Relaxed surfaces of Ba2B2O5 (P21)

Miller indices refer to the conventional cell with roughly a = 4.2 Å, b = 6.7 Å, c = 10.2 Å, beta = 90.6°. A slab's termination, or an adsorbate's site, needn't be the most stable one. Unless it was free, the lattice is the bulk crystal's, which may come from another functional.

A (10-2) slab (16 B, 16 Ba and 40 O atoms), relaxed in r2SCAN:
72
Lattice="6.6665 0 0 0 13.1627 0 0 0 27.2658" pbc="T T F"
O 0.485 6.814 8.136
O 1.202 12.878 8.394
O 5.97 1.076 8.535
O 4.452 2.912 8.524
O 2.602 9.078 8.486
Ba 0.051 9.268 8.525
B 6.533 12.928 8.613
Ba 1.767 2.343 8.71
B 1.48 6.138 8.738
B 4.727 1.649 8.931
O 2.759 6.706 9.031
B 3.294 8.044 9.001
O 5.798 11.841 8.982
Ba 5.18 5.324 9.078
Ba 3.255 11.553 9.082
O 1.304 4.865 9.223
O 4.554 8.133 9.537
O 3.842 0.923 9.678
O 0.575 9.512 11.106
O 1.222 2.347 11.312
O 2.62 11.736 11.624
O 6.017 3.714 11.699
O 4.546 5.535 11.669
Ba 0.007 12.039 11.684
B 6.614 2.419 11.794
Ba 1.82 5.09 11.86
B 1.451 8.849 11.904
B 4.796 4.29 12.17
Ba 5.125 8.053 12.185
Ba 3.363 1.101 12.27
B 3.268 10.722 12.252
O 5.97 1.389 12.389
O 1.197 7.605 12.399
O 2.666 9.433 12.377
O 4.54 10.813 12.73
O 3.92 3.628 12.959
O 0.587 12.164 14.306
O 1.207 4.979 14.536
O 2.637 1.24 14.877
O 5.999 6.359 14.889
O 4.53 8.187 14.867
Ba 0.03 1.528 14.996
B 6.602 5.07 15.014
Ba 1.791 7.739 15.08
B 1.462 11.502 15.095
B 4.784 6.943 15.361
Ba 5.153 10.702 15.406
B 3.281 0.21 15.472
Ba 3.341 3.753 15.581
O 5.953 4.056 15.642
O 1.213 10.257 15.596
O 2.684 12.077 15.567
O 4.555 0.282 15.954
O 3.908 6.28 16.159
O 0.509 1.706 17.588
O 1.22 7.659 17.728
O 4.638 10.927 18.043
Ba 6.588 4.239 18.184
O 6.093 9.086 18.235
Ba 1.847 10.468 18.188
B 1.393 0.98 18.335
O 2.465 3.951 18.283
B 6.627 7.748 18.265
B 4.813 9.653 18.527
Ba 5.1 0.287 18.556
O 2.637 1.553 18.731
B 3.2 2.864 18.652
Ba 3.384 6.524 18.741
O 1.118 12.879 18.742
O 5.935 6.714 18.78
O 4.535 2.914 18.872
O 3.818 8.978 19.129

A (111) slab (16 B, 16 Ba and 40 O atoms), relaxed in r2SCAN with the first 30 atoms held:
72
Lattice="7.8714 0 0 2.2799 10.8664 0 0 0 30.0759" pbc="T T F"
O 4.462 9.056 12.263
Ba 5.515 1.485 12.714
B 4.933 10.043 13.066
O 9.642 10.331 13.081
Ba 1.559 3.42 13.435
O 6.809 4.472 13.355
O 6.242 10.193 13.412
O 1.766 0.119 13.682
B 0.351 0.302 13.707
Ba 3.959 6.854 13.763
Ba 8.083 8.354 13.975
O 7.808 1.441 14.335
O 3.945 2.484 14.582
B 6.955 5.198 14.582
O 6.365 6.407 14.757
O 3.281 4.693 15.179
B 3.935 3.537 15.449
O 7.773 4.601 15.494
O 2.236 7.871 15.603
Ba 3.29 0.301 16.055
B 2.707 8.858 16.407
O 7.416 9.146 16.422
O 4.583 3.287 16.696
Ba 7.205 2.236 16.776
O 4.017 9.008 16.753
O 9.692 9.801 17.022
B 8.277 9.984 17.048
Ba 1.733 5.67 17.104
Ba 5.858 7.169 17.316
O 5.582 0.256 17.676
O 1.874 4.538 8.514
B 1.226 5.561 9.107
O 7.765 5.695 9.244
Ba 7.943 2.812 9.417
O 7.217 9.921 9.591
O 1.73 0.604 9.747
B 5.114 0.33 9.93
O 2.098 6.479 9.886
Ba 3.838 4.322 10.138
O 6.357 0.87 10.163
O 4.054 1.252 10.279
Ba 6.475 7.693 10.257
B 2.633 1.366 10.37
Ba 2.337 9.675 10.528
O 2.254 2.497 11.097
O 6.253 3.641 11.259
B 1.685 6.545 11.256
O 8.747 7.57 11.622
O 5.441 5.812 11.853
B 6.166 4.698 12.101
O 2.22 5.631 12.117
B 4.768 3.96 17.941
O 1.84 1.309 18.132
O 4.196 5.166 18.224
O 0.931 3.492 18.586
O 5.61 3.298 18.79
O 7.919 6.599 18.853
B 1.523 2.342 18.974
Ba 3.16 9.962 19.331
B 8.506 7.597 19.588
O 1.992 7.672 19.721
Ba 4.34 1.084 19.83
O 5.521 9.518 20.081
O 7.689 8.563 20.199
B 6.261 8.393 20.315
O 1.814 2.087 20.352
Ba 7.176 4.679 20.37
O 5.742 7.163 20.567
Ba 3.529 5.848 20.736
B 2.341 3.218 21.139
O 3.686 3.224 21.276
O 1.512 4.216 21.5

A (011) slab (8 B, 8 Ba and 20 O atoms), relaxed in r2SCAN with the first 13 atoms held:
36
Lattice="4.1854 0 0 0.1025 12.2202 0 0 0 26.4783" pbc="T T F"
B 2.845 7.121 11.403
O 2.957 5.775 11.532
Ba 1.117 9.849 11.82
O 0.877 2.369 12.017
O 3.308 8.022 12.315
Ba 0.869 4.847 12.991
Ba 3.069 1.177 13.487
O 1.029 11.774 13.862
O 2.952 3.82 14.28
O 1.234 9.504 14.558
B 1.428 10.829 14.762
Ba 3.317 7.909 14.975
O 1.228 6.2 15.232
O 1.382 8.54 8.263
Ba 3.537 10.045 8.533
O 1.238 6.166 8.786
B 1.59 7.43 9.02
Ba 3.345 4.591 9.163
O 1.562 11.485 9.439
O 1.249 3.194 9.802
O 2.32 7.775 10.25
B 2.376 12.074 10.363
O 2.344 1.211 10.607
B 1.412 2.271 10.765
O 3.187 11.251 11.135
B 2.75 3.461 15.562
O 2.097 11.325 15.939
O 3.088 2.218 16.058
B 1.897 5.672 16.309
O 2.076 4.294 16.494
B 2.784 10.843 17.098
Ba 0.962 1.225 17.193
O 2.47 6.525 17.249
O 2.842 9.481 17.329
O 3.274 11.792 17.912
Ba 0.776 8.155 17.973

A (100) slab (12 B, 12 Ba and 30 O atoms), relaxed in r2SCAN:
54
Lattice="6.6665 0 0 0 10.2421 0 0 0 26.6037" pbc="T T F"
Ba 3.049 0.48 8.019
O 5.502 0.802 8.096
O 0.707 7.954 8.203
O 1.422 5.683 8.284
Ba 5.455 6.053 8.25
B 1.671 7.015 8.317
B 6.297 1.787 8.531
O 3.056 7.427 8.522
O 0.955 1.638 8.808
O 5.769 3.099 8.865
B 4.622 3.264 9.697
B 3.528 8.14 9.671
O 3.753 2.246 9.92
Ba 1.645 3.885 10.149
O 2.847 9.233 10.109
O 4.441 4.531 10.172
O 4.73 7.731 10.159
Ba 0.09 9.489 10.198
Ba 3.367 0.713 12.155
O 1.16 5.595 12.152
O 1.231 2.24 12.315
Ba 5.102 6.06 12.285
O 0.546 7.896 12.334
O 5.972 0.807 12.404
B 1.413 6.88 12.543
B 6.601 1.985 12.642
O 5.955 3.073 13.316
O 2.622 7.043 13.288
B 3.267 8.132 13.961
B 4.747 3.236 14.061
O 2.638 9.309 14.199
O 3.879 2.22 14.27
Ba 1.769 4.056 14.319
O 4.564 7.877 14.289
Ba 0.033 9.404 14.449
O 4.493 4.521 14.451
Ba 3.424 0.628 16.405
O 1.396 2.386 16.445
O 1.108 5.585 16.432
O 6.18 0.883 16.495
Ba 4.978 6.231 16.455
O 0.419 7.87 16.683
B 0.195 1.976 16.932
B 1.288 6.853 16.907
O 2.435 7.018 17.739
O 4.288 8.479 17.795
O 6.39 2.689 18.082
B 2.964 8.329 18.073
B 5.004 3.102 18.287
O 4.755 4.434 18.32
O 4.04 2.163 18.4
Ba 2.122 4.063 18.353
O 2.169 9.314 18.508
Ba 6.382 9.637 18.584

A (010) slab (8 B, 8 Ba and 20 O atoms), relaxed in r2SCAN with the first 14 atoms held:
36
Lattice="4.1854 0 0 0.1025 10.2416 0 0 0 29.1493" pbc="T T F"
O 3.054 7.935 12.471
O 3.308 2.287 13.115
O 3.259 5.654 13.125
B 2.859 6.936 13.365
Ba 1.117 4.088 13.697
O 2.138 7.118 14.583
O 1.331 9.41 14.566
B 1.442 8.212 15.193
Ba 3.317 0.742 15.284
O 1.234 2.306 15.804
O 0.98 7.954 16.448
O 1.029 4.588 16.459
B 1.428 3.305 16.698
Ba 3.171 6.153 17.03
O 1.291 9.684 7.964
Ba 3.262 1.236 8.657
B 1.179 8.721 8.768
O 1.164 2.475 9.172
O 1.05 7.843 9.66
O 1.005 4.713 10.016
B 1.449 3.444 10.078
Ba 3.154 6.046 10.534
O 2.988 0.863 11.175
O 2.362 3.201 11.154
B 2.92 2.065 11.84
Ba 0.974 9.551 12.15
O 2.976 0.799 17.828
O 2.132 3.095 17.891
B 2.859 1.978 18.511
O 3.073 7.882 18.988
Ba 0.934 9.349 19.032
O 3.137 5.564 19.555
O 3.32 2.262 19.74
B 2.61 6.841 19.807
Ba 1.023 4.208 20.185
O 1.537 7.005 20.595

A (121) slab (20 B, 20 Ba and 50 O atoms), relaxed in r2SCAN with the first 32 atoms held:
90
Lattice="10.701 0 0 3.3541 10.5842 0 0 0 28.1598" pbc="T T F"
Ba 2.857 1.808 11.872
Ba 12.356 7.366 12.003
O 4.289 10.45 12.179
O 7.738 5.642 12.489
O 4.208 4.724 12.691
O 7.615 10.27 12.946
O 11.603 3.114 13.066
O 10.269 8.7 13.121
O 11.035 5.419 13.269
Ba 5.646 8.528 13.425
Ba 6.54 3.47 13.677
O 3.566 6.819 13.744
B 4.97 0.506 13.757
B 11.44 4.245 13.811
B 4.043 5.553 13.848
B 10.572 9.718 13.965
O 4.509 1.732 14.141
O 6.293 0.204 14.199
Ba 10.284 1.15 14.395
Ba 9.082 6.707 14.526
O 11.716 9.792 14.702
O 4.464 4.984 15.012
O 11.635 4.066 15.214
O 4.341 9.612 15.469
O 8.329 2.456 15.589
O 6.995 8.042 15.644
O 7.761 4.761 15.792
Ba 13.073 7.87 15.948
Ba 3.266 2.812 16.2
B 8.166 3.587 16.334
O 10.993 6.161 16.267
B 5.05 10.432 16.28
O 2.538 1.564 7.971
O 4.817 2.063 8.223
O 0.512 0.414 8.458
Ba 2.862 4.15 8.508
Ba 12.344 10.019 8.548
B 3.797 1.279 8.609
O 11.017 5.42 8.583
O 6.195 6.025 8.601
B 1.319 1.463 8.719
O 7.833 7.812 8.703
B 7.348 6.601 9.028
B 10.949 6.615 8.954
Ba 5.503 8.804 9.274
Ba 6.54 3.463 9.388
O 11.039 7.791 9.415
O 3.757 0.349 9.623
O 1.119 2.48 9.616
O 8.033 5.858 10.13
O 7.604 0.594 10.198
O 4.374 3.704 10.614
O 13.577 9.292 10.618
O 2.79 5.442 10.808
Ba 8.901 9.322 10.751
B 8.33 1.302 11.108
Ba 10.137 4.021 11.082
O 6.829 7.553 11.319
B 3.79 4.706 11.35
B 7.495 6.358 11.372
B 13.868 10.354 11.428
O 7.978 2.557 11.509
O 9.576 0.844 11.612
B 11.566 4.934 16.34
B 7.271 9.016 16.529
O 1.247 1.082 16.649
O 6.396 10.156 16.662
Ba 6.974 0.585 17.078
Ba 5.822 6.011 17.347
O 1.485 4.417 17.422
O 8.338 9.047 17.393
O 8.544 3.497 17.712
O 11.755 8.96 18.022
O 4.884 1.648 18.328
O 3.34 7.101 18.344
O 4.428 3.985 18.519
Ba 9.921 7.216 18.452
B 8.771 4.597 18.636
B 12.632 9.828 18.618
Ba 10.767 2.206 18.668
O 7.922 5.639 18.679
B 3.997 8.235 18.755
O 8.917 0.523 18.857
B 4.152 2.678 18.873
O 3.281 9.466 18.908
O 5.328 8.26 18.962
O 9.95 4.58 19.329
Ba 6.707 10.356 19.251
O 2.951 2.402 19.551
Ba 2.461 5.065 19.578

A (102) slab (24 B, 24 Ba and 60 O atoms), relaxed in r2SCAN:
108
Lattice="6.6665 0 0 0 13.2923 0 0 0 34.4785" pbc="T T F"
O 3.818 0.139 8.322
O 5.813 1.565 8.372
O 4.822 6.874 8.392
B 3.735 7.477 8.568
Ba 3.475 11.058 8.576
B 4.605 1.14 8.85
O 2.723 8.189 8.817
O 5.952 10.527 8.964
Ba 5.339 4.027 9.129
Ba 1.553 1.235 9.305
O 1.289 3.861 9.355
Ba 0.127 8.239 9.77
B 6.569 11.357 9.834
O 1.209 11.726 9.78
O 4.08 1.852 9.947
B 1.713 4.938 10.026
O 3.116 5.042 10.37
O 0.9 5.952 10.445
O 5.881 11.813 11.02
O 3.844 10.468 11.172
B 3.566 4.801 11.703
B 4.695 11.395 11.692
O 4.772 4.194 11.837
Ba 3.218 7.914 11.898
O 1.09 1.064 11.954
O 5.767 7.814 12.174
Ba 5.023 1.453 12.271
Ba 1.714 11.817 12.457
O 2.821 5.304 12.725
O 1.027 9.122 12.698
Ba 0.144 5.303 12.932
O 4.433 12.069 12.852
B 6.456 8.64 13.005
B 1.362 1.825 13.05
O 0.494 2.754 13.525
O 2.584 1.507 13.723
O 5.953 8.991 14.291
O 3.748 7.948 14.439
B 3.202 1.939 14.938
B 4.712 8.751 14.959
O 1.124 11.674 15.059
O 4.447 1.425 15.156
Ba 3.363 5.365 15.283
Ba 5.058 12.067 15.41
O 5.973 5.235 15.533
O 2.597 2.834 15.764
Ba 1.705 9.173 15.778
Ba 6.641 2.644 16.101
O 4.538 9.447 16.116
B 1.403 12.442 16.151
O 1.179 6.547 16.262
B 6.583 6.059 16.418
O 0.556 0.099 16.608
O 2.609 12.085 16.836
O 5.942 6.448 17.642
O 3.889 5.142 17.871
B 3.25 12.474 18.06
O 4.513 11.986 18.216
B 4.736 6.091 18.327
Ba 3.308 2.597 18.378
O 1.205 9.086 18.363
O 5.93 2.407 18.714
Ba 5.039 9.36 18.7
O 2.639 0.006 18.946
Ba 1.724 6.467 19.069
Ba 0.03 13.168 19.196
O 1.114 3.816 19.322
O 4.457 6.859 19.419
B 6.535 3.301 19.541
B 1.379 9.782 19.519
O 0.415 10.585 20.039
O 2.62 9.542 20.188
O 5.918 3.734 20.756
O 3.827 2.487 20.954
B 4.695 3.416 21.428
B 3.123 9.893 21.474
Ba 3.477 13.23 21.546
O 1.1 6.464 21.626
O 4.36 9.411 21.781
O 6.154 13.229 21.754
Ba 5.047 6.716 22.021
Ba 1.69 3.787 22.208
O 2.433 10.719 22.304
O 4.423 4.176 22.524
O 1.439 1.046 22.642
Ba 6.551 10.619 22.58
B 0.233 0.44 22.775
B 1.362 7.138 22.787
O 0.511 8.065 23.307
O 2.547 6.72 23.459
O 4.234 12.581 24.034
O 6.449 0.198 24.109
B 5.046 0.303 24.453
O 0.747 3.389 24.531
B 3.236 7.176 24.644
O 4.542 6.807 24.699
Ba 3.46 10.294 24.709
O 4.622 1.38 25.124
Ba 4.886 4.006 25.174
Ba 2.006 1.213 25.35
O 2.619 8.006 25.514
B 1.272 4.101 25.629
O 6.057 10.344 25.661
Ba 0.141 7.475 25.902
B 0.402 11.056 25.911
O 2.48 3.676 26.106
O 1.489 11.659 26.087
O 0.485 5.102 26.156

A (12-1) slab (20 B, 20 Ba and 50 O atoms), relaxed in r2SCAN with the first 33 atoms held:
90
Lattice="10.701 0 0 -3.1938 10.5527 0 0 0 28.9526" pbc="T T F"
O 4.208 3.833 12.381
O 7.738 9.683 12.422
O 6.76 0.764 12.961
O 4.208 8.973 13.038
O 7.535 4.041 13.141
O 7.783 6.41 13.212
O 0.334 9.86 13.214
B 8.244 5.15 13.461
Ba 1.574 1.04 13.701
Ba 2.857 6.02 13.713
B 4.043 10.254 13.658
O -0.512 2.746 14.045
O -1.134 5.096 13.993
O 0.902 7.738 14.137
B -0.21 4.045 14.3
B 0.739 9.088 14.251
Ba 5.566 2.741 14.394
Ba 6.54 8.344 14.504
O 0.934 4.461 14.911
O 4.464 10.311 14.953
O 3.486 1.392 15.492
O 0.934 9.602 15.568
O 4.261 4.67 15.671
O 4.509 7.038 15.742
O -2.94 10.488 15.744
B 4.97 5.779 15.992
B 3.963 0.33 16.188
Ba 9.002 1.668 16.232
Ba -0.417 6.648 16.244
O 6.293 5.724 16.524
O 6.915 3.375 16.576
O -2.372 8.366 16.668
B -2.535 9.716 16.782
O 0.26 7.574 8.26
Ba -1.188 5.414 8.679
O -0.254 9.972 8.65
Ba 5.424 9.977 8.853
B 0.261 8.754 8.985
O 6.038 7.405 9.116
Ba 1.92 1.564 9.229
O 7.254 1.371 9.487
B 6.731 2.665 9.456
O 7.666 3.709 9.495
O 5.396 2.885 9.631
Ba 2.557 6.97 9.563
B 7.189 7.643 9.772
O 0.333 3.574 9.906
O 7.479 8.999 10.11
O 8.098 6.718 10.159
O 0.931 8.68 10.237
O -0.163 0.678 10.608
B 1.062 4.482 10.599
O 3.89 9.142 10.637
O 2.472 4.305 10.839
Ba 5.084 0.43 10.924
Ba 5.996 5.192 10.942
O 0.587 5.702 10.942
B 7.528 9.978 11.12
Ba 8.87 2.406 11.522
O 2.831 2.035 11.567
B 3.212 3.338 11.611
O 4.114 7.039 11.737
B 4.088 8.399 11.743
Ba -0.847 7.711 11.936
Ba 2.235 3.353 16.754
B 7.238 4.686 16.839
Ba 3.173 8.875 16.794
O 4.439 0.416 17.483
O 8.327 5.127 17.488
O 0.166 2.004 18.105
O -2.273 10.237 18.082
O 1.062 5.337 18.187
O 1.318 7.697 18.263
B 1.803 6.435 18.481
O 5.273 9.604 18.534
Ba 6.907 7.18 18.637
B 0.869 0.989 18.672
Ba 5.589 2.759 18.71
O 3.145 6.35 18.934
B 7.962 0.017 19.171
O 3.319 3.943 19.222
B 3.922 5.184 19.19
O 5.259 5.305 19.343
Ba -0.071 9.575 19.322
O 7.378 0.998 19.692
O 1.629 1.126 19.786
Ba 0.874 3.629 20.104
O -1.589 7.494 20.287
B -1.067 6.478 20.836
O -0.548 5.483 21.386

A (12-1) slab (28 B, 28 Ba and 70 O atoms), relaxed in r2SCAN with the first 33 atoms held:
126
Lattice="10.701 0 0 -3.1938 10.5527 0 0 0 34.0136" pbc="T T F"
O 0.934 4.461 14.911
O 4.464 10.311 14.953
O 3.486 1.392 15.492
O 0.934 9.602 15.568
O 4.261 4.67 15.671
O 4.509 7.038 15.742
O -2.94 10.488 15.744
B 4.97 5.779 15.992
B 3.963 0.33 16.188
Ba 9.002 1.668 16.232
Ba -0.417 6.648 16.244
O 6.293 5.724 16.524
O 6.915 3.375 16.576
O -2.372 8.366 16.668
B 7.217 4.673 16.83
B -2.535 9.716 16.782
Ba 2.292 3.369 16.924
Ba 3.266 8.972 17.034
O 8.361 5.09 17.442
O 4.384 0.387 17.483
O 0.212 2.021 18.022
O -2.34 10.23 18.099
O 0.987 5.298 18.202
O 7.681 0.564 18.275
O 1.235 7.667 18.273
B 1.696 6.407 18.522
B 0.689 0.959 18.719
Ba 5.728 2.297 18.762
Ba 7.01 7.277 18.774
O 3.641 4.003 19.106
O 3.019 6.353 19.054
O 5.055 8.995 19.198
B 4.892 10.345 19.312
O 0.362 7.537 8.322
Ba -1.201 5.454 8.718
Ba 5.315 9.91 8.732
O -0.013 9.951 8.781
O 6.106 7.394 9.052
B 0.394 8.685 9.098
Ba 2.027 1.529 9.279
O 7.363 1.392 9.44
B 6.819 2.675 9.531
O 7.724 3.744 9.549
Ba 2.647 6.855 9.615
O 0.357 3.579 9.747
O 5.499 2.859 9.823
B 7.208 7.726 9.754
O 7.393 9.133 10.009
O 8.133 6.862 10.239
O 1.001 8.522 10.369
B 1.154 4.364 10.513
O 2.576 4.077 10.557
O 3.951 9.106 10.608
Ba 5.163 0.332 10.936
O 0.187 0.693 10.938
Ba 6.062 5.221 11.015
O 0.755 5.518 11.092
B 7.681 9.902 11.165
O 3.063 1.983 11.598
Ba 8.971 2.373 11.551
B 3.284 3.321 11.574
B 4.167 8.407 11.748
O 4.207 7.049 11.77
Ba -0.741 7.543 12.073
O -2.787 9.341 12.373
O 4.052 3.987 12.463
O 6.996 0.852 12.9
O 4.29 9.025 13.018
O 7.545 3.989 13.087
O 0.469 9.834 13.2
O 7.725 6.348 13.427
Ba 1.612 0.924 13.52
B 8.197 5.092 13.531
B 4.154 10.319 13.616
Ba 2.823 5.986 13.707
O -0.443 2.698 14.009
O -1.179 5.016 14.091
Ba 5.541 2.701 14.217
O 0.923 7.708 14.238
B 0.791 9.071 14.247
B -0.204 3.996 14.308
Ba 6.539 8.319 14.417
Ba -0.986 3.992 19.34
B 3.936 5.307 19.336
Ba -0.009 9.597 19.394
O 1.095 1.022 20.035
O 5.077 5.724 19.961
O 7.674 2.658 20.64
O 8.282 0.315 20.651
O 4.367 1.195 20.787
O 8.381 5.847 20.839
O -1.983 8.212 20.797
B -1.54 6.938 21.004
Ba 2.501 2.985 21.233
B 8.187 1.592 21.285
O -0.16 6.856 21.316
Ba 3.652 7.779 21.307
O 0.343 4.508 21.673
O 1.728 9.586 21.662
B 4.787 0.382 21.774
Ba 6.369 4.584 21.836
B 0.696 5.825 21.821
Ba 7.343 10.054 21.842
O 1.778 6.276 22.479
O 8.685 1.628 22.572
O 5.095 0.891 23.077
O 4.312 3.202 23.153
O 5.43 8.88 23.245
O 5.148 6.523 23.269
B 5.908 7.623 23.499
Ba 0.289 8.377 23.538
O 1.89 0.226 23.609
B 5.027 2.181 23.694
Ba -0.979 3.916 23.767
O 7.263 7.544 23.908
B 1.431 1.227 24.23
B 8.043 6.38 24.169
O -1.312 6.502 24.228
Ba 7.261 0.198 24.332
O 7.437 5.151 24.301
O 0.892 2.231 24.752
O 5.789 2.308 24.809
Ba 4.998 4.8 25.178
O 2.499 8.652 25.188
B 3.002 7.644 25.77
O 3.507 6.666 26.362

A (13-1) slab (24 B, 24 Ba and 60 O atoms), relaxed in r2SCAN with the first 50 atoms held:
108
Lattice="11.0255 0 0 4.6498 13.4343 0 0 0 29.8526" pbc="T T F"
O 11.348 1.341 12.172
O 8.92 1.419 12.236
O 13.226 11.217 12.306
B 5.482 7.211 12.41
Ba 6.484 3.656 12.494
O 8.695 5.085 12.652
O 7.885 13.148 12.668
B 10.034 4.875 12.808
B 10.193 1.326 12.885
O 10.08 12.255 12.911
O 5.549 6.132 13.239
B 8.741 12.226 13.17
Ba 2.561 2.17 13.472
O 12.44 8.216 13.688
Ba 3.639 9.652 13.909
O 8.306 11.099 13.929
O 5.877 11.192 13.964
O 1.873 4.717 14.102
Ba 12.291 13.116 14.062
O 10.126 1.158 14.236
O 10.47 4.794 14.165
B 7.032 10.586 14.339
Ba 8.034 7.031 14.423
O 4.785 3.089 14.597
O 10.245 8.46 14.581
B 11.584 8.251 14.737
O 6.98 2.196 14.84
B 11.743 4.701 14.814
B 5.641 2.168 15.1
O 7.099 9.508 15.168
Ba 4.111 5.546 15.402
O 13.99 11.592 15.617
Ba 5.189 13.027 15.838
O 5.206 1.04 15.858
O 2.777 1.134 15.893
Ba 9.191 3.057 15.991
O 3.423 8.092 16.031
O 12.019 8.17 16.094
O 11.676 4.534 16.165
B 3.932 0.528 16.268
Ba 9.584 10.407 16.353
O 6.335 6.465 16.526
O 11.795 11.835 16.511
B 13.293 8.076 16.743
B 13.134 11.626 16.667
O 8.53 5.571 16.769
B 7.191 5.543 17.029
O 8.649 12.883 17.098
Ba 5.661 8.921 17.331
O 10.89 1.533 17.546
O 12.972 10.005 8.163
Ba 13.217 12.732 8.566
B 12.295 10.223 9.283
O 11.358 11.203 9.525
Ba 4.22 8.583 9.577
O 4.113 5.947 9.73
O 9.579 1.271 9.879
B 5.099 5.052 9.946
O 3.279 1.786 10.003
O 4.829 3.633 10.136
O 6.436 5.321 10.076
Ba 11.609 2.84 10.208
O 14.511 11.32 10.283
B 3.594 3.037 10.446
Ba 8.582 6.322 10.441
O 12.835 9.621 10.54
Ba 9.708 13.307 10.485
O 7.343 0.837 10.57
O 6.328 9.78 10.71
B 8.629 1.189 10.855
O 8.558 8.848 11.044
B 13.541 10.79 11.086
B 7.204 8.892 11.222
O 2.752 3.703 11.296
Ba 5.64 12.165 11.636
O 10.842 4.897 11.696
Ba 2.285 6.138 12.025
O 6.751 7.725 11.964
O 4.343 7.87 12.069
Ba 10.688 9.77 12.265
O 4.296 4.211 17.517
O 6.73 4.372 17.691
Ba 10.852 6.355 17.805
O 5.007 11.518 17.774
B 5.451 3.755 18.028
O 13.594 11.436 18.003
Ba 2.245 2.593 18.117
O 13.167 7.837 18.065
Ba 6.447 0.373 18.231
O 8.655 1.867 18.338
B 3.901 11.059 18.422
O 7.988 9.486 18.455
B 9.996 1.639 18.581
O 5.585 2.686 18.864
O 10.248 10.066 18.947
B 9.179 9.2 19.057
O 4.017 10.116 19.368
O 9.483 7.956 19.662
Ba 12.607 9.499 19.791
Ba 6.608 11.733 19.843
O 1.751 0.88 19.86
O 10.453 1.64 19.899
O 9.766 5.637 19.904
B 8.84 6.678 19.962
Ba 7.895 3.918 20.054
B 0.442 0.655 20.244
O 7.548 6.478 20.165
O 4.712 12.938 20.805

A (10-1) slab (12 B, 12 Ba and 30 O atoms), relaxed in r2SCAN:
54
Lattice="6.6665 0 0 0 11.0255 0 0 0 27.5276" pbc="T T F"
Ba 3.171 1.047 8.549
O 1.085 2.403 8.615
O 5.613 1.346 8.68
B 6.392 2.442 8.653
O 5.86 3.768 8.787
B 4.621 4.177 9.34
Ba 1.683 4.854 9.427
O 4.339 5.503 9.367
O 3.73 3.243 9.805
O 0.594 9.265 10.011
B 1.531 8.436 10.49
Ba 5.262 7.527 10.645
O 1.302 7.101 10.701
O 2.743 0.279 10.947
O 2.84 8.877 10.887
Ba 0.075 0.517 11.063
B 3.387 10.144 11.248
O 4.618 10.088 11.821
O 1.281 4.016 11.903
B 6.656 3.92 12.333
Ba 3.409 2.522 12.404
O 6.013 2.756 12.568
O 6.042 5.19 12.588
Ba 1.88 6.419 13.228
O 4.595 6.939 13.162
B 4.842 5.595 13.253
O 0.654 10.954 13.703
O 3.987 4.721 13.825
Ba 5.213 9.256 14.3
B 1.508 10.08 14.275
O 1.262 8.737 14.366
O 2.709 10.486 14.94
O 2.68 1.894 14.96
Ba 0.076 2.128 15.124
B 3.322 0.729 15.194
O 4.614 0.634 15.625
O 1.285 5.588 15.706
B 0.054 5.531 16.279
Ba 3.408 4.133 16.465
O 6.076 4.37 16.581
O 6.173 6.798 16.641
O 4.635 8.574 16.827
Ba 1.929 8.148 16.882
B 4.864 7.239 17.038
O 3.927 6.411 17.517
O 0.397 1.406 17.722
Ba 5.016 10.821 18.1
B 1.288 0.473 18.188
O 1.005 10.173 18.161
O 2.527 0.882 18.741
O 2.28 3.304 18.847
B 3.059 2.208 18.874
O 4.418 2.247 18.913
Ba 6.505 3.603 18.979

A (10-3) slab (16 B, 16 Ba and 40 O atoms), relaxed in r2SCAN:
72
Lattice="6.6665 0 0 0 16.1241 0 0 0 26.7097" pbc="T T F"
Ba 0.234 8.2 8.118
O 0.584 5.785 8.192
O 2.68 8.062 8.178
B 3.392 7.158 8.837
B 1.542 5.268 8.988
O 2.812 5.857 9.197
O 4.692 7.257 9.281
O 4.407 2.12 9.424
Ba 5.228 4.579 9.485
O 5.993 0.394 9.811
Ba 1.798 1.635 9.759
O 1.293 4.152 9.755
O 1.207 15.123 9.769
B 6.542 15.218 9.994
B 4.738 1.006 10.114
O 5.789 14.193 10.48
O 0.499 9.121 10.553
O 2.558 11.492 10.643
Ba 0.026 11.691 10.7
Ba 3.255 14 10.74
O 3.911 0.45 11.051
B 3.235 10.569 11.349
B 1.423 8.643 11.437
O 2.643 9.312 11.715
O 4.517 10.726 11.817
Ba 5.06 7.929 11.871
O 4.507 5.342 11.99
Ba 1.778 4.97 12.249
O 1.185 7.529 12.189
O 1.156 2.085 12.314
O 5.975 3.554 12.343
B 6.546 2.31 12.735
B 4.751 4.208 12.696
O 0.53 12.434 13.126
Ba 6.619 15.05 13.144
O 2.533 14.661 13.164
O 5.867 1.463 13.546
Ba 3.286 1.074 13.566
O 3.863 3.69 13.583
B 1.418 11.917 14.014
B 3.212 13.814 13.975
O 2.641 12.57 14.366
O 4.489 14.039 14.396
O 4.518 8.595 14.52
Ba 5.111 11.154 14.46
O 1.174 10.783 14.72
Ba 1.726 8.195 14.839
O 1.183 5.398 14.893
O 5.976 6.812 14.994
B 4.756 7.481 15.273
B 6.568 5.555 15.361
O 0.577 15.674 15.658
Ba 6.589 2.124 15.97
Ba 3.359 4.434 16.01
O 5.891 4.632 16.067
O 2.456 1.931 16.23
O 3.832 7.004 16.157
B 1.405 15.118 16.596
B 3.209 0.906 16.716
O 4.541 1.001 16.941
O 2.66 15.73 16.899
O 4.626 11.972 16.955
Ba 5.132 14.489 16.95
Ba 1.895 11.545 17.225
O 1.074 14.004 17.286
O 1.358 8.867 17.429
O 6.146 10.267 17.513
B 4.876 10.856 17.722
B 0.059 8.966 17.872
O 6.013 8.062 18.531
O 3.918 10.339 18.518
Ba 3.567 7.925 18.591
